Relaxed crystal structures

YMn4Ga4Al4 (I4/mmm), relaxed in r2SCAN:
{"group": "I4/mmm", "cell": {"a": 8.758, "c": 5.28}, "sites": [["Y", "2a", 0, 0, 0], ["Mn", "8f", 0.25, 0.25, 0.25], ["Ga", "8i", 0.3374, 0, 0], ["Al", "8j", 0.2718, 0.5, 0]]}

ScFe4Ga4Al4 (I4/mmm), relaxed in r2SCAN:
{"group": "I4/mmm", "cell": {"a": 8.568, "c": 5.049}, "sites": [["Sc", "2a", 0, 0, 0], ["Fe", "8f", 0.25, 0.25, 0.25], ["Ga", "8i", 0.3316, 0, 0], ["Al", "8j", 0.2778, 0.5, 0]]}

ScMn4Ga4Al4 (I4/mmm), relaxed in r2SCAN:
{"group": "I4/mmm", "cell": {"a": 8.652, "c": 5.239}, "sites": [["Sc", "2a", 0, 0, 0], ["Mn", "8f", 0.25, 0.25, 0.25], ["Ga", "8i", 0.33, 0, 0], ["Al", "8j", 0.2735, 0.5, 0]]}

YMn4In4Al4 (I4/mmm), relaxed in r2SCAN:
{"group": "I4/mmm", "cell": {"a": 9.238, "c": 5.576}, "sites": [["Y", "2a", 0, 0, 0], ["Mn", "8f", 0.25, 0.25, 0.25], ["In", "8i", 0.3373, 0, 0], ["Al", "8j", 0.2876, 0.5, 0]]}

CeCu4Ga4Al4 (I4/mmm), relaxed in r2SCAN:
{"group": "I4/mmm", "cell": {"a": 8.717, "c": 5.252}, "sites": [["Ce", "2a", 0, 0, 0], ["Cu", "8f", 0.25, 0.25, 0.25], ["Ga", "8i", 0.3467, 0, 0], ["Al", "8j", 0.2776, 0.5, 0]]}

ZrMn4Ga4Al4 (I4/mmm), relaxed in r2SCAN:
{"group": "I4/mmm", "cell": {"a": 8.624, "c": 5.236}, "sites": [["Zr", "2a", 0, 0, 0], ["Mn", "8f", 0.25, 0.25, 0.25], ["Ga", "8i", 0.3336, 0, 0], ["Al", "8j", 0.2778, 0.5, 0]]}
